Relaxed point defects in Sc6PtCl10 (P-1)

Each is one defect in a periodic cell, named by the atoms that it adds and removes. Nearby atoms may have rearranged, and its site needn't be the most stable one. Unless it was free, the lattice is the bulk crystal's, which may come from another functional.

Cl in place of one Sc atom (Cl31Pt3Sc17, charge -2), loosely relaxed in r2SCAN+rVV10:
51
Lattice="-3.3096 -4.9612 -7.6567 -7.5389 -2.9829 7.6566 -8.7409 7.9474 0.0021" pbc="T T T"
Pt -12.057 3.004 -7.573
Cl -8.706 -2.033 -5.708
Sc -13.02 1.898 -5.46
Cl -5.562 -3.771 -4.884
Cl -10.945 2.412 -4.122
Cl -14.99 1.078 -3.875
Cl -7.508 0.643 -3.511
Cl -10.213 -1.809 -2.771
Cl -4.218 -1.014 -2.717
Cl -12.565 -0.021 -2.491
Cl -9.747 5.139 -2.059
Cl -7.343 -2.874 -2.021
Sc -5.492 1.155 -1.966
Sc -14.944 -0.362 -1.786
Sc -8.444 -0.655 -1.417
Sc -1.948 -0.594 -1.404
Cl -11.051 -4.546 -1.293
Cl -6.626 3.466 -1.345
Cl -13.079 3.509 -1.206
Sc -12.091 -2.118 -1.098
Sc -5.427 -2.2 -0.665
Sc -7.732 5.782 -0.676
Cl -9.741 1.587 -0.599
Cl -16.329 1.724 -0.632
Cl -3.242 1.685 -0.647
Pt -13.076 0.034 0.042
Pt -6.47 0.008 0.049
Cl -16.304 -1.59 0.637
Cl -3.203 -1.597 0.643
Cl -9.775 -1.681 0.707
Sc -11.814 -5.708 0.821
Sc -7.533 2.197 0.754
Sc -13.979 2.285 0.761
Cl -12.984 -3.368 1.186
Sc -11.04 0.61 1.416
Cl -8.677 4.508 1.409
Cl -6.406 -3.4 1.476
Sc -17.6 0.61 1.521
Sc -4.535 0.635 1.525
Sc -14.064 -1.145 1.912
Sc -7.565 -1.115 2.023
Cl -9.746 -5.045 2.097
Cl -11.96 2.811 2.177
Cl -15.262 1.065 2.73
Cl -8.82 1.079 2.765
Cl -12.025 -0.687 3.481
Cl -5.755 -0.335 3.651
Cl -8.582 -2.307 4.168
Cl -14.057 3.945 4.965
Cl -10.993 2.137 5.563
Sc -6.529 -1.814 5.718

Cl in place of one Sc atom (Cl31Pt3Sc17, charge -4), relaxed in r2SCAN+rVV10:
51
Lattice="-3.3096 -4.9612 -7.6567 -7.5389 -2.9829 7.6566 -8.7409 7.9474 0.0021" pbc="T T T"
Pt -12.035 2.977 -7.52
Cl -8.686 -2.208 -5.576
Sc -12.979 1.952 -5.283
Cl -5.494 -3.689 -4.828
Cl -15.326 1.411 -4.065
Cl -10.905 2.767 -4.035
Cl -12.602 0.233 -3.463
Cl -7.493 0.651 -3.444
Cl -4.202 -1.031 -2.711
Cl -10.393 -1.676 -2.603
Sc -14.58 -0.212 -2.055
Cl -9.601 5.179 -2.114
Cl -7.43 -2.849 -2.046
Sc -5.462 1.107 -1.912
Sc -8.476 -0.625 -1.376
Sc -1.906 -0.637 -1.352
Cl -11.065 -4.585 -1.272
Cl -6.468 3.445 -1.272
Cl -13.142 3.508 -1.347
Sc -12.125 -2.188 -0.811
Sc -5.467 -2.257 -0.672
Cl -16.341 1.759 -0.666
Cl -9.67 1.592 -0.641
Cl -3.233 1.613 -0.576
Sc -7.648 5.78 -0.609
Pt -13.124 -0.045 -0.006
Pt -6.455 -0.06 0.103
Cl -3.19 -1.759 0.519
Cl -9.797 -1.719 0.746
Sc -13.992 2.197 0.651
Sc -11.817 -5.733 0.829
Sc -7.503 2.131 0.791
Cl -16.438 -1.74 1.001
Cl -8.693 4.387 1.208
Cl -13.059 -3.456 1.321
Sc -11.108 0.598 1.341
Cl -6.427 -3.458 1.463
Sc -17.542 0.629 1.503
Sc -4.507 0.398 1.678
Cl -9.722 -4.991 2.027
Sc -7.615 -1.165 2.05
Sc -14.095 -1.11 1.974
Cl -11.975 2.86 2.062
Cl -8.894 1.043 2.736
Cl -15.259 1.131 2.738
Cl -12.017 -0.689 3.538
Cl -6.015 -0.206 3.761
Cl -8.575 -2.364 4.208
Cl -13.89 3.955 5.077
Cl -10.833 2.216 5.442
Sc -6.5 -1.853 5.761

Cl in place of one Sc atom (Cl31Pt3Sc17, charge -1, atomic moments summing to 0.7 μB), loosely relaxed in r2SCAN+rVV10:
51
Lattice="-3.3096 -4.9612 -7.6567 -7.5389 -2.9829 7.6566 -8.7409 7.9474 0.0021" pbc="T T T"
Pt -3.321 -4.931 -7.582
Cl -8.705 -2.035 -5.703
Sc -13.017 1.897 -5.473
Cl -5.566 -3.782 -4.883
Cl -10.951 2.388 -4.118
Cl -14.996 1.049 -3.901
Cl -7.495 0.667 -3.519
Cl -10.222 -1.802 -2.781
Cl -4.219 -1.007 -2.72
Cl -12.582 -0.031 -2.474
Cl -9.748 5.14 -2.067
Cl -7.347 -2.873 -2.031
Sc -5.485 1.159 -1.953
Sc -14.981 -0.331 -1.822
Sc -8.438 -0.657 -1.432
Sc -1.95 -0.596 -1.414
Cl -11.052 -4.543 -1.282
Cl -6.623 3.469 -1.338
Cl -13.096 3.466 -1.186
Sc -12.024 -2.123 -1.076
Sc -5.424 -2.204 -0.681
Sc -7.75 5.78 -0.676
Cl -9.754 1.575 -0.576
Cl -16.324 1.718 -0.64
Cl -3.237 1.689 -0.64
Pt -6.479 0.001 0.048
Pt -13.05 0.061 0.023
Cl -16.283 -1.573 0.626
Cl -3.202 -1.6 0.632
Cl -9.785 -1.679 0.701
Sc -11.817 -5.708 0.839
Sc -7.522 2.2 0.758
Sc -14.039 2.278 0.766
Cl -12.964 -3.314 1.179
Sc -10.998 0.598 1.449
Cl -8.678 4.507 1.408
Cl -6.409 -3.414 1.455
Sc -17.613 0.605 1.537
Sc -4.535 0.635 1.521
Sc -14.071 -1.123 1.922
Sc -7.552 -1.127 2.027
Cl -9.74 -5.046 2.092
Cl -11.996 2.761 2.157
Cl -15.262 1.061 2.738
Cl -8.811 1.061 2.775
Cl -12.025 -0.679 3.477
Cl -5.747 -0.346 3.648
Cl -8.581 -2.302 4.166
Cl -14.057 3.946 4.966
Cl -10.969 2.189 5.622
Sc -6.54 -1.808 5.709

Cl in place of one Sc atom (Cl31Pt3Sc17, charge -3, atomic moments summing to 0.7 μB), relaxed in r2SCAN+rVV10:
51
Lattice="-3.3096 -4.9612 -7.6567 -7.5389 -2.9829 7.6566 -8.7409 7.9474 0.0021" pbc="T T T"
Pt -12.033 2.971 -7.514
Cl -8.69 -2.2 -5.574
Sc -12.972 1.941 -5.28
Cl -5.504 -3.695 -4.832
Cl -15.332 1.41 -4.044
Cl -10.896 2.732 -4.031
Cl -7.474 0.665 -3.457
Cl -12.628 0.25 -3.378
Cl -4.197 -1.031 -2.706
Cl -10.394 -1.666 -2.605
Sc -14.657 -0.232 -2.087
Cl -9.602 5.165 -2.095
Cl -7.424 -2.854 -2.044
Sc -5.448 1.111 -1.907
Sc -8.45 -0.629 -1.392
Sc -1.904 -0.645 -1.351
Cl -11.071 -4.595 -1.269
Cl -6.482 3.44 -1.276
Cl -13.145 3.483 -1.32
Sc -12.116 -2.217 -0.856
Sc -5.457 -2.245 -0.679
Cl -16.34 1.746 -0.653
Cl -9.702 1.572 -0.629
Cl -3.233 1.61 -0.574
Sc -7.654 5.769 -0.599
Pt -13.129 -0.041 -0.033
Pt -6.455 -0.054 0.101
Cl -3.19 -1.75 0.539
Cl -9.805 -1.71 0.736
Sc -14.012 2.232 0.666
Sc -11.814 -5.744 0.837
Sc -7.484 2.145 0.786
Cl -16.383 -1.694 0.934
Cl -13.054 -3.433 1.287
Cl -8.667 4.397 1.261
Sc -11.097 0.603 1.354
Cl -6.418 -3.445 1.466
Sc -17.554 0.631 1.52
Sc -4.513 0.409 1.687
Sc -14.065 -1.099 1.946
Cl -9.725 -4.993 2.03
Sc -7.614 -1.161 2.048
Cl -11.979 2.852 2.059
Cl -8.894 1.05 2.728
Cl -15.235 1.119 2.721
Cl -12.016 -0.683 3.508
Cl -6.023 -0.204 3.758
Cl -8.568 -2.372 4.208
Cl -13.912 3.945 5.064
Cl -10.856 2.219 5.45
Sc -6.506 -1.862 5.761

Cl in place of one Pt atom (Cl31Pt2Sc18, charge +1), loosely relaxed in r2SCAN+rVV10:
51
Lattice="-3.3096 -4.9612 -7.6567 -7.5389 -2.9829 7.6566 -8.7409 7.9474 0.0021" pbc="T T T"
Sc -13.026 1.884 -5.733
Cl -8.783 -2.113 -5.522
Cl -5.484 -3.911 -4.961
Cl -11.008 2.333 -4.231
Cl -14.072 0.725 -3.587
Cl -7.54 0.682 -3.521
Cl -10.778 -1.037 -2.742
Cl -4.174 -1.007 -2.687
Cl -7.562 -2.82 -2.143
Cl -9.793 5.204 -2.07
Sc -12.047 1.158 -2.023
Sc -5.506 1.167 -1.986
Sc -15.025 -0.62 -1.532
Sc -8.492 -0.599 -1.458
Cl -10.869 -4.562 -1.35
Sc -1.943 -0.547 -1.36
Cl -13.113 3.458 -1.322
Cl -6.641 3.497 -1.313
Sc -12.094 -2.233 -0.806
Sc -5.555 -2.198 -0.794
Cl -16.39 1.629 -0.695
Cl -9.792 1.668 -0.67
Sc -7.797 5.807 -0.723
Cl -3.2 1.674 -0.627
Pt -13.068 -0.019 -0.041
Pt -6.514 0.013 0.021
Cl -16.391 -1.681 0.604
Sc -11.791 -5.818 0.698
Cl -9.799 -1.672 0.65
Cl -3.199 -1.635 0.675
Sc -14.037 2.19 0.776
Sc -7.496 2.224 0.785
Cl -12.948 -3.504 1.292
Cl -6.476 -3.463 1.308
Sc -17.645 0.54 1.339
Cl -8.72 4.552 1.327
Sc -11.095 0.597 1.44
Sc -4.561 0.617 1.514
Cl -9.795 -5.21 2.045
Sc -14.084 -1.174 1.961
Sc -7.542 -1.158 2.005
Cl -12.03 2.815 2.125
Cl -15.417 0.998 2.669
Cl -8.81 1.035 2.726
Cl -12.049 -0.689 3.496
Cl -5.515 -0.73 3.568
Cl -8.578 -2.338 4.211
Cl -14.103 3.907 4.941
Cl -10.807 2.108 5.5
Sc -6.559 -1.889 5.71
Cl -16.277 4.958 7.644

Cl in place of one Pt atom (Cl31Pt2Sc18, charge -1, atomic moments summing to 1.5 μB), loosely relaxed in r2SCAN+rVV10:
51
Lattice="-3.3096 -4.9612 -7.6567 -7.5389 -2.9829 7.6566 -8.7409 7.9474 0.0021" pbc="T T T"
Sc -12.863 1.844 -5.647
Cl -8.777 -2.122 -5.519
Cl -5.452 -3.912 -5.01
Cl -10.924 2.337 -4.058
Cl -14.095 0.695 -3.563
Cl -7.544 0.677 -3.512
Cl -10.775 -1.038 -2.737
Cl -4.191 -0.993 -2.703
Cl -7.528 -2.812 -2.12
Sc -12.075 1.139 -2.036
Sc -5.503 1.177 -1.978
Cl -9.791 5.231 -2.012
Sc -15.057 -0.605 -1.495
Cl -10.845 -4.453 -1.409
Sc -8.492 -0.6 -1.429
Sc -1.9 -0.426 -1.43
Cl -13.125 3.456 -1.322
Cl -6.625 3.497 -1.322
Sc -12.088 -2.224 -0.773
Sc -5.503 -2.173 -0.766
Cl -16.438 1.585 -0.667
Cl -9.79 1.67 -0.66
Cl -3.238 1.738 -0.646
Sc -7.808 5.804 -0.583
Pt -13.077 -0.012 -0.016
Pt -6.507 0.014 0.014
Sc -11.777 -5.802 0.581
Cl -16.346 -1.735 0.642
Cl -9.794 -1.669 0.657
Cl -3.145 -1.583 0.665
Sc -14.079 2.175 0.763
Sc -7.497 2.226 0.771
Cl -12.958 -3.495 1.32
Cl -6.459 -3.454 1.319
Sc -17.684 0.428 1.426
Sc -11.092 0.602 1.427
Cl -8.741 4.455 1.407
Sc -4.526 0.607 1.491
Cl -9.793 -5.229 2.01
Sc -14.081 -1.175 1.976
Sc -7.509 -1.137 2.032
Cl -12.055 2.814 2.118
Cl -15.393 0.995 2.699
Cl -8.808 1.038 2.734
Cl -12.039 -0.677 3.509
Cl -5.489 -0.693 3.559
Cl -8.658 -2.334 4.056
Cl -14.133 3.914 5.008
Cl -10.806 2.124 5.517
Sc -6.72 -1.841 5.647
Cl -16.278 4.963 7.657

Cl in place of one Pt atom (Cl31Pt2Sc18, charge -3), relaxed in r2SCAN+rVV10:
51
Lattice="-3.3096 -4.9612 -7.6567 -7.5389 -2.9829 7.6566 -8.7409 7.9474 0.0021" pbc="T T T"
Sc -12.788 1.748 -5.621
Cl -8.773 -2.11 -5.522
Cl -5.419 -3.943 -5.065
Cl -10.891 2.345 -4.033
Cl -14.123 0.662 -3.572
Cl -7.561 0.678 -3.518
Cl -10.772 -1.045 -2.748
Cl -4.205 -0.994 -2.721
Cl -7.518 -2.813 -2.136
Sc -12.083 1.11 -2.075
Sc -5.521 1.189 -1.988
Cl -9.798 5.269 -1.964
Cl -10.833 -4.383 -1.494
Sc -15.063 -0.62 -1.484
Sc -8.508 -0.592 -1.403
Sc -1.932 -0.338 -1.442
Cl -13.14 3.454 -1.351
Cl -6.616 3.512 -1.357
Sc -5.493 -2.162 -0.759
Sc -12.076 -2.242 -0.733
Cl -16.434 1.577 -0.665
Cl -9.789 1.698 -0.674
Cl -3.281 1.798 -0.666
Sc -7.798 5.759 -0.463
Pt -13.086 0.001 -0.019
Pt -6.492 0 0.016
Cl -0.038 -0.01 0.019
Sc -11.788 -5.741 0.459
Cl -16.304 -1.78 0.657
Cl -9.791 -1.696 0.675
Cl -3.155 -1.575 0.66
Sc -14.083 2.166 0.748
Sc -7.503 2.24 0.729
Cl -6.441 -3.451 1.338
Cl -12.973 -3.505 1.356
Sc -17.673 0.355 1.416
Sc -11.073 0.595 1.398
Sc -4.518 0.619 1.48
Cl -8.732 4.379 1.492
Cl -9.796 -5.261 1.972
Sc -14.065 -1.183 1.981
Sc -7.499 -1.109 2.06
Cl -12.062 2.818 2.13
Cl -15.388 1 2.702
Cl -8.808 1.043 2.745
Cl -12.024 -0.672 3.513
Cl -5.47 -0.671 3.572
Cl -8.662 -2.34 4.034
Cl -14.169 3.934 5.062
Cl -10.806 2.108 5.521
Sc -6.775 -1.777 5.67

Cl in place of one Pt atom (Cl31Pt2Sc18, charge -2, atomic moments summing to 0.8 μB), relaxed in r2SCAN+rVV10:
51
Lattice="-3.3096 -4.9612 -7.6567 -7.5389 -2.9829 7.6566 -8.7409 7.9474 0.0021" pbc="T T T"
Sc -12.832 1.78 -5.669
Cl -8.78 -2.119 -5.514
Cl -5.431 -3.933 -5.054
Cl -10.931 2.354 -4.056
Cl -14.11 0.688 -3.563
Cl -7.553 0.679 -3.515
Cl -10.782 -1.033 -2.746
Cl -4.195 -0.994 -2.706
Cl -7.53 -2.818 -2.129
Sc -12.082 1.13 -2.054
Sc -5.511 1.181 -1.98
Cl -9.786 5.263 -1.99
Cl -10.84 -4.394 -1.457
Sc -15.061 -0.616 -1.47
Sc -8.506 -0.604 -1.422
Sc -1.92 -0.373 -1.413
Cl -13.134 3.457 -1.328
Cl -6.619 3.498 -1.338
Sc -12.084 -2.223 -0.758
Sc -5.508 -2.172 -0.77
Cl -16.426 1.58 -0.665
Cl -9.791 1.672 -0.673
Cl -3.271 1.774 -0.652
Sc -7.799 5.775 -0.502
Pt -13.072 0.003 -0.013
Pt -6.51 -0.001 0.01
Cl -8.739 7.946 0.001
Sc -11.785 -5.772 0.499
Cl -16.313 -1.773 0.649
Cl -9.795 -1.67 0.67
Cl -3.157 -1.578 0.663
Sc -14.075 2.174 0.767
Sc -7.501 2.225 0.755
Cl -12.965 -3.495 1.335
Cl -6.449 -3.455 1.326
Sc -17.664 0.375 1.408
Sc -11.078 0.606 1.422
Sc -4.522 0.618 1.469
Cl -8.744 4.395 1.454
Cl -9.797 -5.261 1.986
Sc -14.073 -1.179 1.976
Sc -7.502 -1.127 2.05
Cl -12.053 2.821 2.127
Cl -15.389 0.997 2.703
Cl -8.802 1.035 2.744
Cl -12.031 -0.678 3.512
Cl -5.475 -0.687 3.56
Cl -8.652 -2.352 4.053
Cl -14.152 3.934 5.052
Cl -10.805 2.12 5.511
Sc -6.751 -1.78 5.668
